Relaxed point defects in Ag3AsS4 (Pmn21)

Each is one defect in a periodic cell, named by the atoms that it adds and removes. Nearby atoms may have rearranged, and its site needn't be the most stable one. Unless it was free, the lattice is the bulk crystal's, which may come from another functional.

P in place of one S atom (Ag18As6PS23, charge -1), loosely relaxed in r2SCAN:
48
Lattice="0 6.9903 -6.613 7.8169 0 -6.613 -7.8169 -6.9903 -6.613" pbc="T T T"
As -0.034 -1.454 -16.91
Ag 1.707 2.018 -16.729
P -0.036 0.542 -15.872
Ag -2.261 -1.878 -13.886
Ag 2.033 -1.892 -13.885
S -0.102 -0.301 -13.937
Ag 5.666 4.678 -13.478
As 3.931 1.278 -13.361
As -3.992 1.403 -13.305
Ag -0.099 -5.748 -12.8
S -2.197 -4.357 -12.683
Ag 0.039 1.871 -12.731
S 3.775 -0.712 -12.455
S -2.371 2.673 -12.516
S 2.418 2.672 -12.53
S -3.875 -0.597 -12.377
As -0.002 -1.393 -10.377
Ag 6.097 1.899 -10.253
Ag -1.671 -4.9 -10.163
Ag -1.647 1.997 -10.188
Ag 1.68 2.028 -10.194
Ag 3.807 -1.173 -9.769
S -6.065 -2.639 -9.677
Ag -3.94 -1.22 -9.719
S 5.956 4.406 -9.717
Ag 3.862 5.929 -9.723
S -1.752 -2.436 -9.378
S -1.831 4.497 -9.376
S 1.708 -2.482 -9.349
S 1.795 4.485 -9.307
S 0.031 0.504 -9.178
S 3.941 1.281 -8.96
S -3.889 -5.63 -8.887
S -3.886 1.251 -8.931
Ag -2.105 -1.921 -6.973
Ag 2.311 -1.88 -7.023
As 3.964 1.344 -6.776
Ag 2.274 4.817 -6.816
Ag 0.098 0.717 -6.628
S -1.982 2.192 -6.125
S 2.091 2.299 -6.122
S -5.775 -4.442 -6.042
S 0.007 5.705 -5.861
S 4.084 -0.607 -5.79
S 0.068 -1.58 -5.596
Ag 1.792 1.828 -3.657
As -0.008 -1.437 -3.393
S 0.004 0.539 -2.486

P in place of one S atom (Ag18As6PS23, charge +1), loosely relaxed in r2SCAN:
48
Lattice="0 6.9903 -6.613 7.8169 0 -6.613 -7.8169 -6.9903 -6.613" pbc="T T T"
As 0.003 -1.592 -16.937
Ag 1.489 2.203 -16.364
P -0.03 0.435 -15.759
Ag -2.269 -2.224 -13.87
S -0.025 -0.351 -13.929
Ag 2.184 -2.273 -13.743
As 3.808 1.312 -13.389
Ag 5.701 4.682 -13.448
As -3.88 1.369 -13.298
Ag -0.085 -5.943 -13.221
Ag 0.03 1.859 -12.678
S -2.073 -4.505 -12.594
S -2.316 2.715 -12.562
S 2.351 2.736 -12.548
S -3.615 -0.663 -12.449
S 3.585 -0.672 -12.447
As -0.068 -1.279 -10.388
Ag 6.021 1.912 -10.397
Ag -1.779 2.11 -10.157
Ag 1.711 2.052 -10.158
Ag 3.749 5.939 -9.854
Ag -3.998 -1.236 -9.815
Ag 3.838 -1.07 -9.766
Ag -1.504 -4.751 -9.657
S 5.93 4.447 -9.734
S -6.057 -2.688 -9.572
S 1.696 -2.331 -9.396
S -1.853 4.591 -9.355
S -1.791 -2.333 -9.315
S 1.752 4.513 -9.302
S -0.061 0.611 -9.208
S -4.099 1.258 -8.996
S 3.973 1.364 -8.961
S -3.756 -5.656 -8.913
Ag 2.168 -1.81 -7.019
Ag -2.248 -1.793 -6.904
Ag 2.431 4.869 -6.856
As 4.033 1.336 -6.773
Ag 0.186 0.774 -6.653
S -2.055 2.16 -6.252
S 2.173 2.34 -6.153
S -5.753 -4.686 -6
S 0.118 5.568 -5.867
S 4.058 -0.649 -5.849
S -0.021 -1.514 -5.618
Ag 1.96 1.77 -3.74
As -0.026 -1.388 -3.413
S 0.03 0.654 -2.614

P in place of one S atom (Ag18As6PS23, atomic moments summing to 0.7 μB), loosely relaxed in r2SCAN:
48
Lattice="0 6.9903 -6.613 7.8169 0 -6.613 -7.8169 -6.9903 -6.613" pbc="T T T"
As -0.032 -1.551 -16.913
Ag 1.715 2.059 -16.691
P -0.041 0.526 -15.877
S -0.101 -0.222 -13.99
Ag -2.215 -2.062 -13.833
Ag 2.014 -1.991 -13.738
Ag 5.585 4.689 -13.454
As 3.878 1.296 -13.366
As -3.946 1.409 -13.29
Ag -0.072 -6.033 -13.173
S -2.048 -4.487 -12.668
Ag -0.004 1.992 -12.728
S 2.371 2.7 -12.551
S -2.392 2.743 -12.501
S 3.699 -0.69 -12.433
S -3.7 -0.606 -12.382
As -0.061 -1.336 -10.376
Ag 6.014 1.905 -10.315
Ag 1.71 2.039 -10.208
Ag -1.692 2.059 -10.162
Ag -1.656 -4.797 -10.028
Ag -4.057 -1.23 -9.783
Ag 3.794 -1.19 -9.734
S 5.927 4.423 -9.679
Ag 3.797 5.901 -9.7
S -6.105 -2.677 -9.528
S 1.645 -2.456 -9.366
S -1.81 -2.354 -9.345
S 1.764 4.494 -9.274
S -1.835 4.55 -9.346
S 0.004 0.57 -9.203
S -3.819 -5.66 -8.88
S -3.952 1.236 -8.949
S 3.935 1.275 -8.949
Ag 2.299 -1.842 -7.049
Ag -2.095 -1.808 -6.928
As 4.015 1.345 -6.765
Ag 2.431 4.893 -6.837
Ag 0.178 0.761 -6.662
S -2.011 2.166 -6.176
S 2.169 2.351 -6.12
S -5.82 -4.615 -6.05
S 0.066 5.495 -5.853
S 4.07 -0.606 -5.769
S 0.069 -1.536 -5.598
Ag 1.923 1.835 -3.689
As -0.011 -1.41 -3.393
S 0.019 0.618 -2.585

W in place of one As atom (Ag18As5S24W, charge +1), relaxed in r2SCAN:
48
Lattice="0 6.9903 -6.613 7.8169 0 -6.613 -7.8169 -6.9903 -6.613" pbc="T T T"
Ag 1.865 2.085 -16.896
As -0.025 -1.317 -16.76
S -0.014 0.708 -15.912
Ag -2.152 -2.127 -13.611
Ag 2.091 -2.11 -13.592
Ag 5.695 4.801 -13.569
Ag 0.002 1.044 -13.369
As -3.892 1.31 -13.4
As 3.902 1.272 -13.389
Ag 0.026 -5.964 -13.217
S -2.085 -4.569 -12.758
S -2.071 2.337 -12.687
S 2.085 2.338 -12.702
S -3.891 -0.703 -12.527
S 3.888 -0.742 -12.524
S -0.015 -1.319 -12.27
Ag -1.827 -4.849 -10.287
Ag -1.809 2.145 -10.187
Ag 1.846 2.168 -10.203
Ag 6.049 2.156 -10.237
W -0.02 -1.363 -10.064
Ag -4.047 -1.037 -9.953
Ag 3.935 -1.011 -9.93
Ag 3.862 5.991 -9.9
S 5.987 4.623 -9.466
S -6.086 -2.439 -9.422
S -1.872 -2.379 -9.375
S -1.789 4.606 -9.434
S 1.783 4.612 -9.425
S 1.8 -2.399 -9.328
S 0.016 0.68 -9.224
S -3.901 -5.619 -8.976
S -3.885 1.297 -8.968
S 3.916 1.341 -8.989
Ag 2.109 4.883 -6.958
Ag -2.13 -2.22 -6.841
Ag 2.227 -2.182 -6.797
As 3.922 1.333 -6.794
Ag 0.033 1.096 -6.558
S -5.686 -4.574 -6.118
S -2.132 2.37 -6.104
S 2.137 2.435 -6.102
S 3.99 -0.662 -5.902
S 0.014 -1.321 -5.718
S -0.011 5.634 -5.72
Ag 1.794 2.078 -3.651
As -0.007 -1.298 -3.517
S -0.023 0.694 -2.615

W in place of one As atom (Ag18As5S24W, charge -1), loosely relaxed in r2SCAN:
48
Lattice="0 6.9903 -6.613 7.8169 0 -6.613 -7.8169 -6.9903 -6.613" pbc="T T T"
Ag 2.256 2.023 -16.815
As -0.2 -1.215 -16.667
S -2.196 -1.941 -16.035
S 0.001 0.86 -16.001
Ag 2.142 -2.291 -13.469
Ag -2.341 -2.017 -13.508
Ag -0.068 1.006 -13.463
As -3.874 1.058 -13.471
As 3.911 1.226 -13.366
Ag 5.662 4.841 -13.444
Ag 0.17 -6.095 -13.329
S -1.999 -4.606 -12.981
S 2.079 2.339 -12.763
S -2.109 2.241 -12.61
S 3.834 -0.757 -12.411
S -0.05 -1.323 -12.227
S -3.897 -0.907 -11.94
Ag -1.931 -4.92 -10.511
Ag 1.959 2.513 -10.226
Ag 5.841 2.582 -10.174
Ag -2.045 1.991 -10.116
Ag 3.767 6.836 -10.079
W 0.212 -1.27 -10.036
Ag -3.992 -2.327 -9.94
Ag 4.247 -1.092 -9.898
S 2.054 -2.396 -9.44
S 1.944 4.95 -9.417
S 0.175 0.819 -9.283
S -1.602 4.486 -9.313
S -6.58 -2.589 -9.18
S -3.968 -4.755 -9.143
S -1.456 -2.349 -9.139
S 3.895 1.297 -9.108
S -3.843 0.798 -8.881
Ag 2.048 -2.175 -6.903
As 3.932 1.397 -6.924
Ag 2.312 5.124 -6.947
Ag -2.293 -2.355 -6.692
Ag 0.091 1.072 -6.616
S 2.143 2.522 -6.283
S -2.113 2.359 -6.114
S -5.629 -4.706 -6.041
S 3.866 -0.603 -6.029
S -0.067 -1.318 -5.693
S -0.011 5.571 -5.628
Ag 1.685 2.022 -3.846
As 0.011 -1.229 -3.491
S -0.185 0.795 -2.705

Ru in place of one As atom (Ag18As5RuS24, charge -3), loosely relaxed in r2SCAN:
48
Lattice="0 6.9903 -6.613 7.8169 0 -6.613 -7.8169 -6.9903 -6.613" pbc="T T T"
As -0.043 -1.294 -16.681
Ag 1.945 2.105 -16.623
S 0.048 0.675 -15.686
Ag 1.936 -2.194 -13.563
Ag -2.007 -2.071 -13.634
Ag 5.842 4.526 -13.466
As 4.069 1.189 -13.371
As -3.992 1.287 -13.365
Ag 0.183 1.375 -12.96
Ag -0.266 -5.55 -12.862
S -2.197 2.352 -12.682
S 2.411 2.53 -12.743
S -4.029 -0.789 -12.641
S -2.469 -4.339 -12.458
S -0.029 -1.117 -12.42
S 7.744 5.883 -12.244
Ag 1.649 2.355 -10.28
Ru -0.028 -1.363 -10.209
Ag 6.188 2.093 -10.159
Ag -1.628 2.333 -10.163
Ag -1.577 -4.804 -10.087
Ag -4.028 -1.113 -10.067
Ag 3.949 -0.956 -9.911
Ag 3.687 6.146 -9.935
S 1.851 -2.366 -9.563
S -1.891 -2.368 -9.533
S 5.891 4.692 -9.491
S -6.078 -2.451 -9.434
S -1.779 4.714 -9.352
S 1.702 4.734 -9.36
S 0.067 0.688 -9.343
S -3.718 1.198 -8.958
S 3.868 1.464 -8.962
S -3.932 -5.504 -8.948
Ag 2.374 -1.891 -7.198
Ag -1.97 -2.128 -7.053
Ag 0.052 0.095 -6.872
Ag 1.804 4.678 -6.865
As 3.819 1.355 -6.777
S -1.821 2.066 -6.074
S 1.853 2.131 -6.123
S -3.852 -0.851 -5.956
S -5.697 -4.552 -5.922
S 0.201 -2.227 -5.872
S 4.092 -0.65 -5.923
Ag 1.564 1.928 -3.667
As -0.056 -1.035 -3.625
S -0.033 0.87 -2.094

Ru in place of one As atom (Ag18As5RuS24, charge -1), relaxed in r2SCAN:
48
Lattice="0 6.9903 -6.613 7.8169 0 -6.613 -7.8169 -6.9903 -6.613" pbc="T T T"
Ag 1.823 2.202 -16.866
As -0.007 -1.318 -16.744
S 0.008 0.707 -15.903
Ag -2.027 -2.16 -13.568
Ag 1.951 -2.1 -13.565
Ag 5.714 4.786 -13.578
As -3.904 1.283 -13.395
As 3.901 1.264 -13.432
Ag 0.013 0.984 -13.286
Ag 0.027 -5.937 -13.187
S -2.107 -4.602 -12.728
S -2.103 2.327 -12.678
S 2.116 2.372 -12.743
S -3.879 -0.731 -12.541
S -0.035 -1.321 -12.29
Ag 1.75 2.117 -10.277
Ag -1.759 -4.787 -10.23
Ag -1.768 2.13 -10.173
Ag 6.03 2.134 -10.233
Ru -0.037 -1.347 -10.06
Ag 3.824 -1.015 -9.99
Ag -3.898 -1.154 -9.944
Ag 3.851 5.94 -9.904
S -1.83 4.641 -9.454
S 5.994 4.606 -9.455
S -6.035 -2.417 -9.432
S -1.848 -2.434 -9.357
S 1.818 -2.394 -9.401
S 1.776 4.572 -9.412
S 0.024 0.711 -9.219
S -3.864 -5.678 -8.981
S -3.909 1.252 -8.999
S 3.904 1.351 -8.989
Ag 2.184 -2.137 -6.974
Ag -2.118 -2.23 -6.898
Ag 2.128 4.825 -6.933
As 3.925 1.294 -6.803
Ag 0.008 1.029 -6.691
S -5.688 -4.575 -6.126
S -2.122 2.351 -6.109
S 2.124 2.367 -6.091
S -3.923 -0.743 -5.954
S 3.96 -0.706 -5.913
S 0.017 -1.348 -5.696
S -0.005 5.636 -5.716
Ag 1.859 2.088 -3.615
As -0.01 -1.314 -3.512
S 0 0.689 -2.614

Ru in place of one As atom (Ag18As5RuS24, charge +1, atomic moments summing to 1.7 μB), relaxed in r2SCAN:
48
Lattice="0 6.9903 -6.613 7.8169 0 -6.613 -7.8169 -6.9903 -6.613" pbc="T T T"
Ag 1.87 2.185 -16.867
As -0.017 -1.293 -16.753
S -1.815 -2.354 -16.048
S -0.012 0.744 -15.929
Ag -2.079 -2.094 -13.569
Ag 2.009 -2.065 -13.564
Ag 5.697 4.795 -13.574
Ag 0.007 0.986 -13.372
As -3.897 1.315 -13.388
As 3.904 1.267 -13.395
Ag 0.017 -5.949 -13.227
S -2.097 -4.571 -12.746
S -2.067 2.33 -12.675
S 2.091 2.338 -12.703
S -3.896 -0.705 -12.527
S 3.89 -0.75 -12.53
S -0.023 -1.301 -12.254
Ag -1.852 -4.777 -10.246
Ag -1.757 2.099 -10.168
Ag 1.802 2.164 -10.189
Ag 6.02 2.169 -10.234
Ru -0.028 -1.379 -10.067
Ag -3.981 -1.092 -9.944
Ag 3.908 -1.062 -9.918
Ag 3.87 5.988 -9.905
S -6.072 -2.415 -9.406
S -1.865 -2.373 -9.358
S -1.784 4.59 -9.442
S 1.789 4.612 -9.423
S 1.799 -2.371 -9.344
S 0.045 0.653 -9.244
S -3.906 -5.626 -8.971
S -3.89 1.283 -8.975
S 3.907 1.321 -8.992
Ag -2.114 -2.231 -6.862
Ag 2.214 -2.181 -6.863
Ag 2.105 4.865 -6.946
As 3.918 1.324 -6.795
Ag 0.029 1.066 -6.678
S -5.692 -4.566 -6.117
S -2.118 2.354 -6.109
S 2.119 2.411 -6.105
S 3.979 -0.677 -5.907
S 0.018 -1.326 -5.725
S -0.014 5.647 -5.713
Ag 1.791 2.099 -3.64
As -0.005 -1.3 -3.525
S -0.031 0.696 -2.626

Ru in place of one As atom (Ag18As5RuS24, charge +3), relaxed in r2SCAN:
48
Lattice="0 6.9903 -6.613 7.8169 0 -6.613 -7.8169 -6.9903 -6.613" pbc="T T T"
Ag 1.885 2.16 -16.868
As -0.034 -1.306 -16.755
S -1.828 -2.363 -16.033
S -0.022 0.744 -15.946
Ag 1.985 -2.038 -13.554
Ag 5.721 4.774 -13.57
Ag -2.068 -2.076 -13.548
Ag 0.002 1.032 -13.402
As -3.895 1.325 -13.382
As 3.909 1.252 -13.381
Ag 0.019 -5.962 -13.245
S -2.085 -4.569 -12.762
S -2.057 2.321 -12.65
S 2.093 2.332 -12.696
S 3.879 -0.781 -12.532
S -3.902 -0.717 -12.53
S -0.036 -1.247 -12.237
Ag -1.857 -4.765 -10.243
Ag -1.768 2.064 -10.151
Ag 5.992 2.141 -10.222
Ag 1.807 2.162 -10.183
Ru -0.026 -1.361 -10.065
Ag -4.028 -1.095 -9.973
Ag 3.933 -1.072 -9.926
Ag 3.879 6.011 -9.934
S -6.097 -2.425 -9.382
S -1.877 -2.328 -9.382
S -1.769 4.571 -9.441
S 1.794 4.617 -9.432
S 1.772 -2.369 -9.345
S 0.05 0.65 -9.242
S -3.888 -5.594 -8.965
S -3.897 1.276 -8.971
S 3.881 1.295 -8.989
Ag 2.1 4.869 -6.958
Ag -2.086 -2.24 -6.851
Ag 2.225 -2.163 -6.857
As 3.914 1.329 -6.782
Ag 0.047 1.082 -6.677
S -5.696 -4.563 -6.121
S -2.115 2.337 -6.102
S 2.125 2.418 -6.088
S 4.011 -0.691 -5.911
S 0.03 -1.316 -5.76
S -0.007 5.635 -5.717
Ag 1.8 2.091 -3.616
As 0 -1.304 -3.535
S -0.031 0.698 -2.642

Ru in place of one As atom (Ag18As5RuS24, atomic moments summing to 0.8 μB), relaxed in r2SCAN:
48
Lattice="0 6.9903 -6.613 7.8169 0 -6.613 -7.8169 -6.9903 -6.613" pbc="T T T"
Ag 1.846 2.198 -16.859
As -0.008 -1.31 -16.754
S 0.005 0.716 -15.911
Ag -2.066 -2.14 -13.58
Ag 1.98 -2.096 -13.576
Ag 5.711 4.783 -13.586
As -3.899 1.293 -13.394
As 3.902 1.272 -13.424
Ag 0.013 0.981 -13.316
Ag 0.019 -5.952 -13.211
S -2.106 -4.596 -12.732
S -2.09 2.331 -12.686
S 2.106 2.357 -12.73
S 3.879 -0.742 -12.559
S -3.886 -0.722 -12.533
S -0.031 -1.319 -12.283
Ag -1.805 -4.8 -10.228
Ag -1.73 2.11 -10.174
Ag 1.754 2.122 -10.225
Ag 6.031 2.143 -10.235
Ru -0.027 -1.4 -10.077
Ag 3.87 -1.023 -9.966
Ag -3.917 -1.121 -9.934
Ag 3.861 5.954 -9.916
S -1.808 4.611 -9.459
S 6.003 4.615 -9.453
S -6.045 -2.414 -9.43
S -1.855 -2.421 -9.355
S 1.828 -2.379 -9.376
S 1.783 4.581 -9.422
S 0.029 0.637 -9.228
S -3.893 -5.665 -8.979
S -3.884 1.279 -9.003
S 3.899 1.348 -8.995
Ag -2.131 -2.231 -6.871
Ag 2.205 -2.173 -6.912
Ag 2.12 4.837 -6.943
As 3.914 1.308 -6.8
Ag 0.008 1.036 -6.701
S -5.694 -4.585 -6.121
S -2.119 2.348 -6.111
S 2.112 2.381 -6.099
S 3.975 -0.696 -5.922
S 0.016 -1.343 -5.714
S -0.008 5.635 -5.72
Ag 1.821 2.095 -3.627
As -0.004 -1.315 -3.524
S -0.015 0.683 -2.622

Ru in place of one As atom (Ag18As5RuS24, charge +2, atomic moments summing to 0.8 μB), relaxed in r2SCAN:
48
Lattice="0 6.9903 -6.613 7.8169 0 -6.613 -7.8169 -6.9903 -6.613" pbc="T T T"
Ag 1.878 2.184 -16.87
As -0.026 -1.295 -16.764
S -1.816 -2.355 -16.043
S -0.015 0.746 -15.939
Ag -2.086 -2.074 -13.569
Ag 2.029 -2.04 -13.574
Ag 5.706 4.782 -13.588
Ag -0.001 0.989 -13.391
As -3.897 1.321 -13.381
As 3.908 1.263 -13.385
Ag 0.014 -5.944 -13.222
S -2.101 -4.56 -12.751
S -2.068 2.331 -12.664
S 2.088 2.329 -12.704
S 3.888 -0.758 -12.518
S -3.896 -0.706 -12.524
S -0.014 -1.299 -12.25
Ag -1.861 -4.768 -10.239
Ag -1.754 2.06 -10.154
Ag 1.823 2.171 -10.173
Ag 6.011 2.163 -10.226
Ru -0.023 -1.377 -10.072
Ag -3.998 -1.09 -9.942
Ag 3.91 -1.083 -9.903
Ag 3.888 6.015 -9.914
S -1.772 4.572 -9.454
S -6.088 -2.418 -9.399
S -1.865 -2.346 -9.365
S 1.797 4.626 -9.432
S 1.781 -2.375 -9.333
S 0.068 0.647 -9.256
S -3.909 -5.596 -8.968
S -3.894 1.285 -8.978
S 3.899 1.302 -8.989
Ag 2.103 4.865 -6.95
Ag -2.118 -2.243 -6.853
Ag 2.225 -2.192 -6.838
As 3.91 1.326 -6.78
Ag 0.034 1.066 -6.692
S -5.697 -4.557 -6.122
S -2.115 2.346 -6.109
S 2.113 2.414 -6.1
S 3.998 -0.685 -5.91
S 0.018 -1.327 -5.749
S -0.016 5.647 -5.721
Ag 1.772 2.092 -3.633
As -0.001 -1.303 -3.538
S -0.043 0.691 -2.629

Bi in place of one As atom (Ag18As5BiS24), relaxed in r2SCAN:
48
Lattice="0 6.9903 -6.613 7.8169 0 -6.613 -7.8169 -6.9903 -6.613" pbc="T T T"
Ag 1.873 2.014 -16.864
As -0.042 -1.315 -16.773
S -0.026 0.685 -15.89
Ag -2.189 -2.2 -13.664
Ag 2.182 -2.138 -13.641
Ag 5.694 4.823 -13.548
As -3.908 1.288 -13.398
As 3.902 1.289 -13.385
Ag 0.034 -5.952 -13.206
Ag 0.021 1.029 -13.236
S -2.094 -4.606 -12.749
S -2.102 2.35 -12.707
S 2.098 2.374 -12.701
S -0.019 -1.413 -12.627
S -3.865 -0.707 -12.509
S 3.895 -0.695 -12.476
Ag -1.784 -4.852 -10.268
Ag 1.843 2.139 -10.236
Ag -1.79 2.23 -10.243
Ag 6.09 2.151 -10.238
Bi 0.007 -1.271 -10.127
Ag -4.05 -1.064 -9.885
Ag 3.895 -1.033 -9.854
Ag 3.848 6.006 -9.922
S -6.104 -2.45 -9.465
S 5.954 4.619 -9.519
S 1.798 4.62 -9.412
S -1.791 4.651 -9.408
S 2.007 -2.564 -9.317
S -2.035 -2.481 -9.345
S -0.023 0.992 -9.055
S -3.902 -5.633 -8.973
S -3.855 1.291 -8.965
S 3.951 1.356 -9
Ag -2.185 -2.197 -6.87
Ag 2.118 -2.136 -6.862
Ag 2.141 4.885 -6.944
As 3.926 1.312 -6.809
Ag 0.015 1.08 -6.477
S -5.685 -4.583 -6.105
S -2.15 2.405 -6.085
S 2.157 2.429 -6.105
S 3.946 -0.677 -5.911
S -0.022 -1.336 -5.687
S -0.001 5.638 -5.737
Ag 1.816 2.067 -3.664
As 0.007 -1.292 -3.491
S 0.005 0.707 -2.596

Bi in place of one As atom (Ag18As5BiS24, charge +2, atomic moments summing to 1.5 μB), relaxed in r2SCAN:
48
Lattice="0 6.9903 -6.613 7.8169 0 -6.613 -7.8169 -6.9903 -6.613" pbc="T T T"
Ag 2.211 1.796 -16.924
As -0.118 -1.32 -16.762
S 0.037 0.759 -16.058
Ag -2.468 -2.269 -13.892
Ag 0.05 1.595 -13.713
As 3.926 1.322 -13.452
Ag 6.004 4.618 -13.524
Ag -0.054 -6.052 -13.367
Ag 2.138 -2.287 -13.434
As -3.779 1.206 -13.448
S 2.187 2.645 -12.95
S -2 -4.501 -12.756
S -2.061 2.364 -12.632
S -3.767 -0.782 -12.462
S 3.593 -0.563 -12.367
S 0.753 -2.478 -11.247
Bi -1.033 -0.515 -10.768
Ag 1.835 2.276 -10.531
Ag -5.716 -5.002 -10.196
Ag -1.714 -4.495 -10.209
Ag 5.975 2.202 -10.218
Ag 3.598 6.035 -10.215
Ag -1.778 2.422 -9.975
Ag 3.569 -0.847 -9.689
S 5.778 4.708 -9.689
S 1.937 -2.671 -9.649
Ag -4.259 -1.635 -9.43
S 1.686 4.66 -9.395
S -6.432 -2.647 -9.195
S 0.222 1.012 -9.202
S -1.917 -2.272 -9.138
S -3.659 -5.745 -9.015
S -3.715 0.96 -8.994
S 3.87 1.523 -9.018
Ag 2.239 4.823 -6.939
As 3.994 1.435 -6.805
Ag -2.518 -2.157 -6.666
Ag 0.155 0.925 -6.691
Ag 2.133 -1.756 -6.375
S -5.624 -4.822 -6.184
S 4.237 -0.613 -6.088
S -2.05 2.258 -6.122
S 2.176 2.4 -6.033
S -0.2 -1.371 -5.692
S 0.136 5.626 -5.708
As -0.103 -1.233 -3.485
S -1.96 -2.164 -2.78
S -0.001 0.804 -2.71

Bi in place of one As atom (Ag18As5BiS24, charge +4), loosely relaxed in r2SCAN:
48
Lattice="0 6.9903 -6.613 7.8169 0 -6.613 -7.8169 -6.9903 -6.613" pbc="T T T"
Ag 2.078 1.46 -17.059
As -0.139 -1.385 -16.74
S -0.034 0.674 -15.993
Ag -2.206 -2.321 -13.678
As 3.938 1.205 -13.493
As -3.888 1.299 -13.533
Ag 1.988 -2.123 -13.447
Ag 0.022 0.851 -13.433
Ag 5.707 4.799 -13.401
Ag 0.108 -6.052 -13.077
S -2.015 2.293 -12.842
S 2.09 2.284 -12.83
S -1.96 -4.652 -12.731
S -0.193 -1.467 -12.55
S -3.779 -0.697 -12.564
Ag -2.547 2.618 -10.473
Ag 6.252 2.027 -10.437
Ag 2.029 2.109 -10.373
Ag -1.869 -4.883 -10.257
Ag -4.234 -1.457 -10.158
Bi -0.82 -0.598 -10.224
Ag 4.293 -0.543 -10.162
Ag 3.734 5.874 -10.034
S 5.84 4.547 -9.583
S -2.148 -2.588 -9.358
S 1.684 4.521 -9.407
S -6.26 -2.521 -9.276
S -1.94 4.682 -9.311
S -4.008 -5.739 -9.079
S -3.724 0.963 -9.054
S 1.49 -1.15 -9.037
S 4.113 1.678 -9.013
S 1.389 0.762 -8.402
Ag 2.208 4.968 -7.009
Ag -2.031 -2.238 -6.918
Ag 2.079 -2.304 -6.795
As 3.984 1.362 -6.749
S -2.091 2.328 -6.231
S -5.634 -4.612 -6.103
Ag 0.263 1.215 -6.137
S -3.91 -0.807 -5.975
S 3.892 -0.675 -5.99
S 2.377 2.622 -5.862
S -0.045 -1.279 -5.665
S 0.049 5.522 -5.712
As -0.099 -1.376 -3.455
Ag 1.567 2.059 -3.54
S -0.116 0.604 -2.475

Bi in place of one As atom (Ag18As5BiS24, charge -2), loosely relaxed in r2SCAN:
48
Lattice="0 6.9903 -6.613 7.8169 0 -6.613 -7.8169 -6.9903 -6.613" pbc="T T T"
As -0.047 -1.293 -16.917
S 0.025 0.711 -16.03
Ag -2.008 -2.036 -13.79
Ag 5.772 4.9 -13.68
Ag 0.108 0.173 -13.507
As -3.736 1.163 -13.355
As 3.821 1.303 -13.405
Ag 0.202 -5.537 -12.93
S -2.142 -4.559 -12.753
S 1.865 2.114 -12.765
S 0.218 -2.207 -12.69
S -1.806 1.973 -12.635
S -3.834 -0.865 -12.54
S 5.338 2.637 -12.508
Ag -1.733 -4.65 -10.252
Ag 1.739 -4.603 -10.285
Bi -0.246 -0.928 -10.306
Ag 1.773 1.971 -10.295
Ag 6.316 2.099 -10.224
Ag -1.815 2.203 -10.097
Ag 3.743 5.935 -10.05
Ag 3.585 -0.758 -9.97
Ag -4.017 -1.112 -9.841
S -6.121 -2.476 -9.667
S 5.951 4.631 -9.682
S 1.741 4.543 -9.429
S 1.748 -2.284 -9.32
S -2.026 -2.434 -9.154
S -3.99 1.321 -8.982
S 3.969 1.53 -8.967
S -3.748 -5.779 -8.942
S 0 1.2 -8.735
Ag -5.357 -1.988 -7.264
Ag 2.048 4.746 -6.955
Ag 1.878 -2.297 -6.841
As 3.9 1.303 -6.774
Ag -1.907 -2.524 -6.656
Ag -0.228 1.414 -6.242
S -5.358 -4.453 -6.135
S 3.841 -0.751 -6.026
S -3.73 -0.675 -5.918
S 2.203 2.419 -5.905
S -0.01 5.862 -5.878
S -0.022 -1.098 -5.614
Ag 1.88 1.919 -3.453
As -0.047 -1.306 -3.442
S -1.964 -2.232 -2.917
S 0.013 0.628 -2.383

Bi in place of one As atom (Ag18As5BiS24, charge -1, atomic moments summing to 0.7 μB), relaxed in r2SCAN:
48
Lattice="0 6.9903 -6.613 7.8169 0 -6.613 -7.8169 -6.9903 -6.613" pbc="T T T"
Ag 1.866 2.154 -16.894
As -0.048 -1.315 -16.814
S 0.019 0.693 -15.955
Ag -2.178 -2.137 -13.728
Ag 2.336 -2.069 -13.743
Ag 5.699 4.872 -13.595
As -3.879 1.252 -13.389
As 3.881 1.278 -13.389
Ag 0.026 0.782 -13.312
Ag 0.05 -5.801 -13.068
S -2.13 -4.552 -12.734
S 0.057 -1.647 -12.736
S -2.028 2.223 -12.675
S 2.03 2.284 -12.708
S 5.58 2.478 -12.671
S -3.886 -0.745 -12.508
Ag -1.743 -4.821 -10.265
Ag 1.864 2.045 -10.253
Ag 6.212 2.148 -10.26
Bi -0.009 -1.166 -10.172
Ag -1.856 2.21 -10.185
Ag -4.008 -1.153 -9.861
Ag 3.781 -0.899 -9.886
Ag 3.793 6.002 -9.94
S 5.931 4.628 -9.597
S -6.126 -2.481 -9.533
S 1.777 4.584 -9.424
S -2.002 -2.511 -9.297
S 1.991 -2.501 -9.272
S -3.867 -5.666 -8.966
S -3.909 1.224 -8.96
S 3.997 1.447 -8.984
S -0.017 1.13 -8.936
Ag 2.108 4.854 -6.96
Ag -2.118 -2.318 -6.819
Ag 2.042 -2.191 -6.804
As 3.918 1.326 -6.794
Ag -0.053 1.162 -6.405
S -5.607 -4.525 -6.135
S 2.161 2.432 -6.05
S -3.833 -0.697 -5.857
S 3.918 -0.678 -5.929
S -0.014 5.712 -5.784
S -0.035 -1.268 -5.659
Ag 1.804 1.997 -3.615
As -0.021 -1.31 -3.464
S -1.869 -2.294 -2.839
S 0.001 0.669 -2.508
